Relaxed point defects in Ba3Ta6Si4O26 (P-62m)

Each is one defect in a periodic cell, named by the atoms that it adds and removes. Nearby atoms may have rearranged, and its site needn't be the most stable one. Unless it was free, the lattice is the bulk crystal's, which may come from another functional.

One O vacancy (Ba9O77Si12Ta18, charge +2), loosely relaxed in r2SCAN:
116
Lattice="9.0338 0 -7.7379 -4.5169 7.8235 -7.7379 4.5169 7.8235 7.7379" pbc="T T T"
Ta 5.579 5.945 -13.501
Ta 5.579 9.697 -13.5
O 1.964 7.822 -11.715
O 5.696 5.635 -11.603
O 5.695 10.008 -11.603
Ta 2.308 7.822 -9.971
O 6.074 7.822 -9.807
Ta 5.581 5.948 -9.712
O 3.658 6.475 -9.671
O 3.658 9.169 -9.667
Ta 5.579 9.695 -9.711
O 7.538 5.455 -9.483
O 7.537 10.191 -9.483
O 5.036 4.003 -9.418
O 5.036 11.641 -9.417
O 0.974 6.456 -9.318
O 0.974 9.188 -9.318
Ba 7.239 3.165 -7.774
Ba 7.238 12.476 -7.774
Ba 2.746 4.587 -7.731
O 5.591 5.995 -7.741
Ba -1.049 7.821 -7.739
Ba 8.066 7.822 -7.726
O 5.593 9.649 -7.741
Ba 2.747 11.056 -7.729
O 0.971 6.454 -6.161
O 0.97 9.189 -6.161
O 5.472 1.419 -6.131
O 9.588 3.827 -6.07
O 0.574 3.853 -6.06
O 9.977 6.402 -6.105
O 9.974 9.24 -6.104
O 0.572 11.791 -6.061
O 9.587 11.817 -6.072
O 5.475 14.222 -6.13
O 3.042 2.345 -6.036
O 5.048 3.996 -6.023
O -1.473 5.482 -6.042
O 7.535 5.452 -6.04
O -1.474 10.161 -6.044
O 7.534 10.192 -6.04
O 5.049 11.647 -6.022
O 3.043 13.299 -6.033
Ta 5.584 5.945 -5.768
O 3.657 6.474 -5.819
O 3.657 9.168 -5.82
Ta 5.583 9.696 -5.768
O 8.214 1.403 -5.696
O -2.95 7.821 -5.669
O 6.075 7.821 -5.67
O 8.214 14.24 -5.696
Si 9.042 5.234 -5.469
Si 0.036 5.269 -5.487
Ta 2.308 7.822 -5.515
Si 0.035 10.375 -5.489
Si 9.041 10.41 -5.47
Si 4.54 2.563 -5.448
Si 4.541 13.079 -5.447
O 1.301 2.234 -3.87
O 9.07 5.255 -3.874
O 0.112 5.353 -3.891
O 5.701 5.65 -3.875
O 10.888 7.822 -3.872
O 5.7 9.992 -3.875
O 0.11 10.292 -3.892
O 9.068 10.391 -3.875
O 1.302 13.409 -3.87
O 4.613 2.468 -3.847
O 1.971 7.822 -3.769
O 4.615 13.175 -3.847
Si 9.042 5.239 -2.28
Si 0.023 5.255 -2.292
Si 0.022 10.389 -2.293
Si 9.042 10.405 -2.28
Si 4.554 2.552 -2.248
Si 4.554 13.091 -2.247
O 6.073 7.822 -2.05
Ta 1.074 1.876 -1.998
Ta 5.579 5.947 -1.972
O 3.687 6.407 -2.042
Ta 11.402 7.822 -2.044
O 3.687 9.238 -2.042
Ta 5.579 9.696 -1.973
Ta 1.074 13.767 -1.997
Ta 2.387 7.823 -1.796
O 3.058 2.342 -1.665
O 0.553 3.836 -1.707
O 5.105 3.965 -1.681
O 7.542 5.475 -1.699
O 7.543 10.169 -1.698
O 5.107 11.678 -1.681
O 0.553 11.808 -1.707
O 3.058 13.302 -1.665
O 0.933 6.416 -1.605
O 9.991 6.392 -1.643
O 0.931 9.227 -1.608
O 9.99 9.251 -1.644
O 11.589 7.822 -0.068
O 1.026 1.801 -0.013
Ba 2.722 4.655 0.024
O 5.538 5.995 0.013
Ba 8.07 7.82 -0.01
O 5.538 9.649 0.013
Ba 2.721 10.989 0.024
O 1.026 13.844 -0.013
O 2.559 7.823 0.062
Ta 11.427 7.822 1.792
Ta 5.589 5.948 1.998
Ta 2.358 7.822 2.039
Ta 5.588 9.694 1.998
O 3.703 6.422 2.138
O 6.086 7.822 2.077
O 3.703 9.222 2.136
O 3.712 6.426 5.599
O 6.1 7.822 5.647
O 3.712 9.217 5.6

One Ba vacancy (Ba8O78Si12Ta18, charge -2), loosely relaxed in r2SCAN:
116
Lattice="9.0338 0 -7.7379 -4.5169 7.8235 -7.7379 4.5169 7.8235 7.7379" pbc="T T T"
Ta 5.649 5.977 -13.531
Ta 2.401 7.824 -13.486
Ta 5.648 9.669 -13.527
O 5.767 5.613 -11.617
O 1.977 7.823 -11.613
O 5.767 10.033 -11.617
O 3.713 6.44 -9.826
O 6.144 7.823 -9.834
O 3.714 9.206 -9.824
Ta 5.574 5.964 -9.748
Ta 2.293 7.824 -9.702
Ta 5.573 9.681 -9.746
O 5.072 4.006 -9.402
O 7.541 5.44 -9.415
O 0.987 6.354 -9.437
O 0.984 9.29 -9.438
O 7.541 10.207 -9.414
O 5.074 11.641 -9.403
Ba 8.083 7.822 -7.753
Ba 7.268 3.102 -7.743
Ba 2.713 4.739 -7.742
O 5.535 6.064 -7.74
O 2.532 7.823 -7.741
O 5.537 9.583 -7.741
Ba 2.711 10.903 -7.742
Ba 7.271 12.545 -7.743
O 5.451 1.424 -6.077
O 3.029 2.387 -6.072
O 0.55 3.808 -6.093
O 9.587 3.82 -6.074
O 5.069 4.006 -6.077
O -1.506 5.372 -6.052
O 7.543 5.435 -6.075
O 0.99 6.353 -6.051
O 9.963 6.395 -6.075
O 9.96 9.25 -6.074
O 7.542 10.21 -6.074
O -1.508 10.274 -6.05
O 5.072 11.64 -6.08
O 0.547 11.838 -6.094
O 9.585 11.827 -6.074
O 3.03 13.257 -6.069
O 5.453 14.22 -6.079
O 0.987 9.293 -6.048
Ta 5.574 5.967 -5.771
Ta 2.292 7.824 -5.793
Ta 5.572 9.68 -5.767
O 8.236 1.402 -5.661
O 3.718 6.445 -5.653
O 6.15 7.824 -5.656
O 3.717 9.202 -5.653
O 8.237 14.247 -5.66
O -2.927 7.823 -5.61
Si 4.522 2.605 -5.47
Si -0.002 5.215 -5.488
Si 9.029 5.211 -5.47
Si -0.004 10.431 -5.486
Si 9.028 10.436 -5.47
Si 4.525 13.04 -5.47
O 1.249 2.207 -3.874
O 4.516 2.617 -3.871
O -0.005 5.211 -3.883
O 9.033 5.22 -3.869
O 5.79 5.623 -3.87
O 1.979 7.823 -3.87
O 11.004 7.823 -3.876
O 5.788 10.024 -3.869
O -0.005 10.439 -3.881
O 9.032 10.427 -3.868
O 4.526 13.027 -3.871
O 1.248 13.439 -3.875
Si 4.516 2.608 -2.265
Si -0.007 5.21 -2.284
Si 9.041 5.218 -2.268
Si -0.007 10.437 -2.282
Si 9.04 10.428 -2.267
Si 4.518 13.037 -2.265
O 3.71 6.427 -2.083
O 6.139 7.822 -2.094
O 3.709 9.219 -2.082
Ta 1.13 1.847 -1.955
Ta 5.595 5.954 -1.985
Ta 2.355 7.823 -1.995
Ta 11.437 7.823 -1.982
Ta 5.595 9.69 -1.981
Ta 1.131 13.798 -1.959
O 3.01 2.455 -1.705
O 0.549 3.819 -1.675
O 5.073 4.014 -1.662
O 7.549 5.433 -1.665
O 0.928 6.394 -1.678
O 9.97 6.398 -1.665
O 9.969 9.247 -1.666
O 0.927 9.251 -1.678
O 7.549 10.213 -1.666
O 5.073 11.631 -1.661
O 0.55 11.827 -1.672
O 3.01 13.19 -1.711
O 0.945 1.805 -0.007
Ba 2.719 4.71 -0.008
O 5.546 6.071 -0.004
O 2.462 7.824 -0.005
Ba 8.114 7.824 0.005
O 11.521 7.823 -0.008
O 5.544 9.573 -0.005
Ba 2.72 10.934 -0.006
O 0.948 13.843 -0.007
Ta 5.594 5.951 1.988
Ta 2.355 7.824 1.98
Ta 5.593 9.694 1.991
O 3.706 6.428 2.072
O 6.131 7.823 2.088
O 3.705 9.219 2.072
O 3.718 6.423 5.641
O 6.108 7.823 5.598
O 3.718 9.224 5.642

One Ta vacancy (Ba9O78Si12Ta17, charge -5), loosely relaxed in r2SCAN:
116
Lattice="9.0338 0 -7.7379 -4.5169 7.8235 -7.7379 4.5169 7.8235 7.7379" pbc="T T T"
Ta 5.587 5.949 -13.465
Ta 2.337 7.823 -13.494
Ta 5.587 9.695 -13.465
O 1.881 7.822 -11.702
O 5.779 5.659 -11.603
O 5.781 9.987 -11.603
O 3.715 9.262 -9.952
O 3.715 6.386 -9.949
O 6.153 7.823 -9.795
Ta 5.568 5.966 -9.668
Ta 2.393 7.824 -9.715
Ta 5.567 9.679 -9.668
O 0.926 6.393 -9.499
O 0.925 9.254 -9.498
O 5.123 4.003 -9.426
O 7.549 5.441 -9.407
O 7.548 10.205 -9.405
O 5.124 11.644 -9.427
O 2.568 7.824 -7.925
Ba 7.272 3.122 -7.746
O 5.458 6.083 -7.741
Ba 8.085 7.824 -7.669
O 5.452 9.56 -7.742
Ba 7.271 12.525 -7.748
Ba -0.707 7.824 -7.648
Ba 2.638 5.039 -7.545
Ba 2.638 10.611 -7.545
O 0.748 6.262 -6.308
O 0.749 9.389 -6.312
O 7.586 5.501 -6.153
O 7.582 10.148 -6.154
O 5.393 1.39 -6.12
O 3.044 2.492 -6.088
O 9.529 3.802 -6.059
O 5.29 3.934 -6.101
O 5.287 11.712 -6.105
O 9.529 11.842 -6.061
O 3.044 13.158 -6.087
O 5.395 14.255 -6.122
O -1.608 5.251 -6.008
O 10.026 6.355 -6.024
O 10.02 9.289 -6.024
O -1.607 10.391 -6.011
O 8.197 1.413 -5.674
Ta 5.482 5.962 -5.684
O -2.887 7.822 -5.693
Ta 5.48 9.684 -5.685
O 8.197 14.232 -5.675
O 6.073 7.823 -5.641
Si 4.551 2.635 -5.51
Si -0.054 5.19 -5.5
Si 9.007 5.221 -5.469
O 3.731 6.05 -5.46
O 3.729 9.601 -5.459
Si 9.004 10.426 -5.47
Si -0.054 10.457 -5.5
Si 4.552 13.011 -5.511
O 4.512 2.672 -3.902
O 8.975 5.2 -3.86
O -0.014 5.259 -3.885
O 10.951 7.825 -3.853
O -0.017 10.386 -3.884
O 8.975 10.447 -3.86
O 4.513 12.975 -3.903
O 1.352 2.172 -3.848
O 5.929 5.595 -3.814
O 1.832 7.824 -3.84
O 5.929 10.049 -3.815
O 1.352 13.477 -3.848
Si 4.522 2.634 -2.299
Si 0.001 5.238 -2.286
Si 9.022 5.203 -2.253
Si 0 10.409 -2.286
Si 9.02 10.444 -2.253
Si 4.522 13.013 -2.3
Ta 2.317 7.824 -2.183
O 3.74 6.413 -2.112
O 6.17 7.824 -2.068
O 3.741 9.234 -2.11
Ta 1.104 1.862 -1.958
Ta 5.6 5.957 -1.98
Ta 11.408 7.825 -2.012
Ta 5.601 9.691 -1.98
Ta 1.104 13.786 -1.957
O 3.038 2.438 -1.671
O 0.556 3.826 -1.702
O 9.973 6.389 -1.684
O 9.97 9.257 -1.684
O 5.084 11.638 -1.651
O 0.551 11.822 -1.702
O 3.039 13.21 -1.671
O 5.083 4.01 -1.649
O 7.565 5.427 -1.594
O 0.943 6.381 -1.618
O 0.944 9.268 -1.617
O 7.563 10.223 -1.595
O 0.996 1.794 -0.007
Ba 2.732 4.786 -0.003
O 5.535 6.095 0.026
Ba 8.114 7.824 -0.026
O 11.507 7.825 -0.041
O 5.535 9.552 0.026
Ba 2.732 10.862 -0.003
O 0.998 13.853 -0.007
O 2.502 7.825 0.075
O 4.995 4.098 1.745
O 5 11.552 1.741
Ta 5.641 5.956 1.993
Ta 2.41 7.825 1.957
Ta 5.64 9.693 1.992
O 6.241 7.824 2.087
O 3.767 6.453 2.158
O 3.767 9.197 2.159
O 3.733 6.427 5.615
O 3.732 9.222 5.616
O 6.167 7.824 5.69

One Si vacancy (Ba9O78Si11Ta18, charge -4), loosely relaxed in r2SCAN:
116
Lattice="9.0338 0 -7.7379 -4.5169 7.8235 -7.7379 4.5169 7.8235 7.7379" pbc="T T T"
Ta 5.609 6.004 -13.46
Ta 2.382 7.827 -13.482
O 5.777 5.607 -11.602
O 1.934 7.841 -11.604
O 5.813 10.02 -11.579
O 3.67 6.421 -9.923
O 6.12 7.843 -9.802
O 3.701 9.235 -9.818
Ta 5.57 6.004 -9.688
Ta 2.366 7.831 -9.712
Ta 5.59 9.746 -9.712
O 5.096 4.007 -9.399
O 7.542 5.468 -9.403
O 0.912 6.411 -9.392
O 0.914 9.254 -9.407
O 7.541 10.235 -9.398
O 5.06 11.645 -9.34
O 5.312 6.102 -7.791
O 2.486 7.819 -7.757
Ba 2.765 4.74 -7.717
Ba -0.971 7.849 -7.717
O 5.529 9.593 -7.715
Ba 2.743 10.931 -7.729
Ba 7.229 12.556 -7.729
Ba 7.315 3.186 -7.616
Ba 8.141 7.718 -7.614
O 9.635 3.623 -6.341
O 7.354 5.49 -6.34
O 5.445 1.419 -6.063
O 3.028 2.374 -6.104
O 0.619 3.846 -6.07
O 5.048 3.991 -6.072
O -1.495 5.364 -6.068
O 0.876 6.436 -6.07
O 0.947 9.26 -6.103
O 9.968 9.28 -6.072
O -1.464 10.197 -6.072
O 7.541 10.219 -6.062
O 5.08 11.648 -6.057
O 0.561 11.831 -6.061
O 9.574 11.838 -6.103
O 3.031 13.247 -6.057
O 5.442 14.22 -6.058
Ta 10.1 1.992 -5.754
Ta 5.708 5.902 -5.753
O 3.639 6.399 -5.663
O -2.847 7.776 -5.664
Ta 2.395 7.787 -5.721
Ta 5.588 9.67 -5.744
O 8.237 1.363 -5.633
O 6.097 7.83 -5.633
O 3.695 9.248 -5.644
O 8.212 14.223 -5.643
Si 4.496 2.595 -5.474
Si 0 5.215 -5.467
Si 0.02 10.419 -5.474
Si 9.034 10.455 -5.474
Si 4.518 13.039 -5.457
O 1.29 2.199 -3.864
O 4.496 2.61 -3.87
O 0.001 5.217 -3.861
O 9.034 5.217 -3.903
O 1.968 7.841 -3.864
O 5.825 10.051 -3.867
O 0.007 10.41 -3.869
O 9.048 10.449 -3.869
O 4.518 13.04 -3.854
O 1.277 13.401 -3.866
O 5.772 5.603 -3.841
O 11.002 7.849 -3.84
Si 9.034 5.217 -2.375
Si 4.5 2.617 -2.266
Si 0.001 5.216 -2.255
Si 0.001 10.411 -2.265
Si 9.052 10.443 -2.265
Si 4.518 13.04 -2.252
O 3.725 9.261 -2.185
O 3.732 6.426 -2.065
O 6.146 7.825 -2.081
Ta 5.646 5.933 -1.974
Ta 11.351 7.792 -1.973
Ta 5.599 9.683 -1.974
Ta 1.069 13.78 -1.974
Ta 1.05 1.821 -1.949
Ta 2.417 7.822 -1.948
O 3.018 2.409 -1.662
O 0.53 3.798 -1.665
O 5.096 3.998 -1.661
O 0.965 6.383 -1.663
O 0.923 9.232 -1.66
O 9.95 9.237 -1.659
O 7.558 10.228 -1.67
O 5.098 11.652 -1.656
O 0.561 11.811 -1.67
O 3.027 13.231 -1.655
O 7.556 5.444 -1.601
O 9.971 6.383 -1.601
O 1.094 1.55 -0.053
O 2.631 7.996 -0.053
O 5.544 6.062 0.023
Ba 8.096 7.806 0.008
O 11.513 7.814 0.023
O 5.529 9.585 -0.02
Ba 2.723 10.882 0.021
O 1.02 13.889 -0.019
Ba 2.615 4.74 0.124
O 1.079 6.535 1.399
Ta 5.581 5.972 1.994
Ta 2.26 7.753 1.986
Ta 5.547 9.679 2.016
O 3.735 6.452 2.106
O 6.161 7.823 2.094
O 3.723 9.296 2.075
O 6.156 7.791 5.554
O 3.703 6.411 5.657
O 3.7 9.202 5.675

One interstitial Ba atom (Ba10O78Si12Ta18, charge +2), loosely relaxed in r2SCAN:
118
Lattice="9.0338 0 -7.7379 -4.5169 7.8235 -7.7379 4.5169 7.8235 7.7379" pbc="T T T"
Ta 5.555 5.937 -13.541
Ta 2.339 7.824 -13.501
Ta 5.555 9.708 -13.54
O 5.875 5.806 -11.605
O 1.969 7.823 -11.605
O 5.876 9.84 -11.606
O 3.705 6.43 -9.814
O 3.704 9.217 -9.814
Ta 5.556 5.936 -9.679
Ta 2.337 7.823 -9.73
O 6.171 7.822 -9.742
Ta 5.557 9.711 -9.678
O 5.07 4.007 -9.444
O 7.546 5.423 -9.441
O 0.94 6.385 -9.412
O 0.938 9.26 -9.413
O 7.546 10.227 -9.438
O 5.07 11.64 -9.442
Ba -0.927 7.823 -7.846
Ba 7.216 3.097 -7.738
Ba 2.722 4.702 -7.741
O 5.538 6.048 -7.732
O 2.443 7.823 -7.722
O 5.533 9.597 -7.732
Ba 2.72 10.942 -7.736
Ba 7.217 12.546 -7.736
Ba 8.107 7.825 -7.64
O 5.454 1.431 -6.071
O 3.03 2.384 -6.079
O 0.578 3.795 -6.121
O 5.066 4.011 -6.086
O 7.55 5.444 -6.079
O 9.981 6.391 -6.082
O 9.979 9.255 -6.08
O 7.548 10.199 -6.081
O 5.068 11.636 -6.085
O 3.03 13.261 -6.077
O 5.456 14.214 -6.072
O 9.591 3.812 -6.044
O -1.486 5.42 -6.029
O 0.888 6.413 -6.015
O 0.892 9.238 -6.016
O -1.486 10.218 -6.035
O 9.586 11.835 -6.044
Ta 2.391 7.825 -5.764
O 8.222 1.397 -5.652
Ta 5.599 5.945 -5.731
O -2.856 7.823 -5.718
Ta 5.598 9.7 -5.731
O 8.223 14.252 -5.651
O 3.705 6.422 -5.637
O 6.109 7.822 -5.645
O 3.706 9.224 -5.635
Si 4.516 2.613 -5.469
Si 0.016 5.153 -5.484
Si 9.036 5.227 -5.465
Si 9.033 10.42 -5.466
Si 0.014 10.495 -5.488
Si 4.517 13.034 -5.469
O 1.26 2.237 -3.879
O 4.52 2.626 -3.873
O 0.007 5.166 -3.864
O 9.033 5.237 -3.872
O 5.804 5.596 -3.865
Ba -0.959 7.823 -3.855
O 1.895 7.821 -3.873
O 11.011 7.823 -3.871
O 5.804 10.05 -3.866
O 9.027 10.411 -3.872
O -0.001 10.482 -3.868
O 4.522 13.021 -3.872
O 1.26 13.41 -3.879
Si 4.52 2.623 -2.277
Si 9.033 5.235 -2.278
Si 9.031 10.412 -2.279
Si 4.521 13.023 -2.276
Si 0.016 5.153 -2.244
Si 0.014 10.492 -2.248
O 3.708 6.422 -2.11
O 6.128 7.824 -2.113
O 3.707 9.225 -2.11
Ta 1.089 1.855 -2.012
Ta 5.607 5.96 -1.978
Ta 2.394 7.824 -1.975
Ta 11.406 7.823 -1.98
Ta 5.606 9.686 -1.979
Ta 1.09 13.791 -2.012
O 3.032 2.385 -1.672
O 5.071 4.017 -1.655
O 7.55 5.44 -1.659
O 0.895 6.409 -1.717
O 9.98 6.394 -1.659
O 0.889 9.232 -1.723
O 9.979 9.252 -1.662
O 7.549 10.206 -1.657
O 5.072 11.63 -1.654
O 3.033 13.262 -1.673
O 0.579 3.793 -1.612
O 0.582 11.85 -1.616
O 1.035 1.741 -0.006
Ba 2.742 4.727 0
O 5.539 6.091 -0.005
O 2.457 7.826 -0.023
Ba 8.115 7.823 -0.01
O 11.517 7.824 0.002
O 5.536 9.555 -0.006
Ba 2.74 10.921 -0.001
O 1.036 13.903 -0.007
O 5.087 4.033 1.617
Ta 5.611 5.978 1.971
Ta 2.372 7.824 1.993
Ta 5.611 9.669 1.971
O 3.722 6.436 2.072
O 6.163 7.824 2.113
O 3.72 9.216 2.071
O 6.148 7.823 5.613
O 3.72 6.425 5.654
O 3.72 9.221 5.655

One interstitial Si atom (Ba9O78Si13Ta18, charge +4), loosely relaxed in r2SCAN:
118
Lattice="9.0338 0 -7.7379 -4.5169 7.8235 -7.7379 4.5169 7.8235 7.7379" pbc="T T T"
Ta 2.376 7.824 -13.508
O 5.784 6.21 -11.602
O 2.091 7.82 -11.612
Si 6.153 7.824 -11.605
O 5.793 9.441 -11.604
O 6.39 7.823 -9.952
O 3.778 6.445 -9.764
O 3.78 9.199 -9.771
Ta 2.372 7.824 -9.711
O 5.075 3.987 -9.488
O 7.523 5.344 -9.462
Ta 5.575 5.835 -9.528
O 0.977 6.377 -9.464
O 0.975 9.268 -9.469
Ta 5.576 9.809 -9.527
O 5.077 11.659 -9.488
O 7.524 10.299 -9.448
Ba 7.222 3.036 -7.762
Ba -0.831 7.824 -7.81
Ba 7.223 12.61 -7.758
Ba 2.646 4.708 -7.694
O 5.582 6.17 -7.726
O 2.427 7.827 -7.73
Ba 8.173 7.824 -7.691
O 5.572 9.475 -7.726
Ba 2.645 10.936 -7.691
O 3.056 2.372 -6.11
O 0.57 3.802 -6.092
O 5.074 4.038 -6.133
O 7.539 5.442 -6.109
O 0.914 6.386 -6.064
O 9.987 6.397 -6.085
O 9.985 9.249 -6.082
O 0.913 9.26 -6.059
O 7.537 10.202 -6.113
O 5.074 11.608 -6.132
O 0.569 11.845 -6.086
O 3.057 13.276 -6.108
O 5.509 1.454 -6.043
O 9.594 3.832 -5.998
O -1.509 5.356 -5.98
O -1.508 10.286 -5.994
O 9.591 11.815 -5.996
O 5.511 14.191 -6.048
O 8.305 1.376 -5.702
O 3.723 6.437 -5.651
Ta 2.349 7.823 -5.738
O 8.306 14.271 -5.707
Ta 5.594 5.957 -5.646
O 6.13 7.823 -5.586
O 3.722 9.21 -5.647
Ta 5.593 9.689 -5.645
Si 4.534 2.638 -5.487
Si 9.011 5.277 -5.464
O -2.642 7.823 -5.519
Si 9.007 10.369 -5.464
Si 4.536 13.01 -5.488
Si 0.021 5.181 -5.442
Si 0.017 10.464 -5.443
O 1.328 2.274 -3.904
O 4.507 2.686 -3.891
O 8.992 5.264 -3.873
O 1.935 7.822 -3.865
O 11.005 7.823 -3.87
O 8.983 10.384 -3.873
O 4.513 12.966 -3.891
O 1.329 13.375 -3.904
O 0.047 5.17 -3.847
O 5.832 5.562 -3.844
O 5.832 10.084 -3.844
O 0.023 10.471 -3.846
Si 4.531 2.634 -2.296
Si 9.01 5.285 -2.282
Si 9.007 10.361 -2.282
Si 4.533 13.014 -2.296
Si 0.027 5.169 -2.249
Si 0.022 10.476 -2.248
Ta 1.129 1.87 -2.104
O 3.712 6.437 -2.104
O 6.141 7.823 -2.112
O 3.712 9.208 -2.105
Ta 1.13 13.777 -2.104
Ta 5.585 5.974 -1.958
Ta 2.344 7.823 -1.987
Ta 11.448 7.824 -2.009
Ta 5.584 9.672 -1.957
O 3.052 2.368 -1.664
O 10.001 6.393 -1.658
O 9.999 9.253 -1.661
O 3.052 13.28 -1.667
O 0.585 3.782 -1.606
O 5.069 4.022 -1.647
O 7.548 5.448 -1.628
O 0.916 6.383 -1.643
O 0.917 9.263 -1.647
O 7.547 10.198 -1.625
O 5.068 11.625 -1.649
O 0.583 11.864 -1.61
O 1.078 1.653 -0.015
Ba 2.78 4.786 -0.031
O 5.525 6.081 -0.003
O 2.49 7.825 0
Ba 8.159 7.825 0.014
O 11.526 7.827 -0.011
O 5.523 9.563 -0.003
Ba 2.78 10.86 -0.031
O 1.086 13.989 -0.014
Ta 1.073 1.984 1.788
Ta 1.073 13.661 1.79
Ta 5.622 5.972 1.948
Ta 5.621 9.675 1.947
Ta 2.403 7.824 1.989
O 3.741 6.431 2.101
O 6.16 7.824 2.106
O 3.74 9.218 2.102
O 3.759 6.426 5.642
O 6.157 7.824 5.577
O 3.759 9.221 5.64

Ta in place of one Ba atom (Ba8O78Si12Ta19, charge +3), loosely relaxed in r2SCAN:
117
Lattice="9.0338 0 -7.7379 -4.5169 7.8235 -7.7379 4.5169 7.8235 7.7379" pbc="T T T"
Ta 2.348 7.821 -13.461
Ta 5.589 5.829 -13.312
Ta 5.578 9.826 -13.296
O 2.025 7.819 -11.604
O 5.841 5.615 -11.542
O 5.847 10.047 -11.533
O 3.719 6.436 -9.808
O 6.153 7.824 -9.791
O 3.719 9.208 -9.809
Ta 2.295 7.821 -9.664
Ta 5.554 5.989 -9.585
Ta 5.551 9.657 -9.579
O 5.063 4.019 -9.38
O 7.536 5.411 -9.363
O 0.965 6.372 -9.419
O 0.964 9.268 -9.416
O 7.534 10.235 -9.358
O 5.061 11.628 -9.375
Ta -2.354 7.867 -7.75
Ba 7.155 3.118 -7.713
Ba 2.685 4.732 -7.725
O 5.524 6.075 -7.69
O 2.55 7.823 -7.723
Ba 8.145 7.825 -7.707
O 5.522 9.566 -7.688
Ba 2.68 10.913 -7.724
Ba 7.158 12.528 -7.715
O 9.601 3.808 -6.1
O 7.541 5.419 -6.088
O -1.522 5.482 -6.117
O 0.971 6.361 -6.055
O 9.979 6.384 -6.061
O 0.969 9.283 -6.054
O 9.98 9.268 -6.061
O -1.526 10.139 -6.139
O 7.54 10.226 -6.09
O 5.052 11.636 -6.057
O 9.595 11.846 -6.108
O 5.482 1.441 -6.021
O 5.05 4.008 -6.047
O 5.483 14.204 -6.03
O -2.782 7.83 -5.821
Ta 2.295 7.822 -5.766
Ta 5.558 5.969 -5.699
Ta 5.558 9.675 -5.699
O 8.305 14.274 -5.658
O 8.301 1.377 -5.636
O 3.718 6.444 -5.604
O 6.137 7.822 -5.594
O 3.718 9.201 -5.603
Si -0.026 5.224 -5.496
Si 9.016 5.23 -5.47
Si -0.035 10.415 -5.5
Si 9.016 10.423 -5.474
Si 4.494 2.608 -5.438
Si 4.497 13.035 -5.445
O 1.338 2.232 -3.945
O 9.043 5.14 -3.876
O -0.072 5.175 -3.886
O 5.847 5.526 -3.868
O 1.928 7.823 -3.867
O 11.041 7.822 -3.864
O 5.85 10.119 -3.87
O -0.091 10.468 -3.889
O 9.042 10.512 -3.88
O 1.33 13.431 -3.936
O 4.404 2.589 -3.839
O 4.422 13.048 -3.847
Si -0.037 5.243 -2.288
Si 9.031 5.194 -2.275
Si -0.042 10.408 -2.289
Si 9.032 10.453 -2.279
Ta 1.058 2.009 -2.183
Si 4.478 2.578 -2.234
Si 4.486 13.057 -2.243
Ta 1.069 13.646 -2.168
O 3.717 6.434 -2.122
O 6.108 7.82 -2.136
O 3.72 9.213 -2.123
Ta 5.591 5.947 -2.047
Ta 2.361 7.826 -2.019
Ta 11.394 7.822 -1.983
Ta 5.596 9.695 -2.049
O 0.567 3.818 -1.676
O 4.997 4.01 -1.656
O 7.547 5.452 -1.668
O 0.935 6.384 -1.684
O 10.001 6.377 -1.701
O 0.935 9.269 -1.69
O 10.003 9.271 -1.706
O 7.551 10.19 -1.669
O 5.012 11.631 -1.657
O 0.559 11.835 -1.678
O 2.989 2.3 -1.581
O 2.991 13.316 -1.609
O 1.037 1.509 -0.004
Ba 2.758 4.785 -0.029
O 5.522 6.07 -0.043
O 2.465 7.826 -0.007
Ba 8.146 7.824 -0.038
O 11.508 7.832 -0.003
O 5.524 9.568 -0.046
Ba 2.76 10.868 -0.031
O 1.09 14.17 -0.005
O 5.003 4.019 1.648
O 7.547 5.455 1.63
O 7.549 10.185 1.627
O 5.016 11.625 1.642
Ta 5.588 5.971 1.845
Ta 5.591 9.674 1.838
Ta 2.372 7.826 1.974
O 3.723 6.435 2.074
O 6.122 7.822 2.055
O 3.725 9.215 2.076
O 3.781 9.207 5.634
O 3.784 6.446 5.654
O 6.239 7.83 5.805
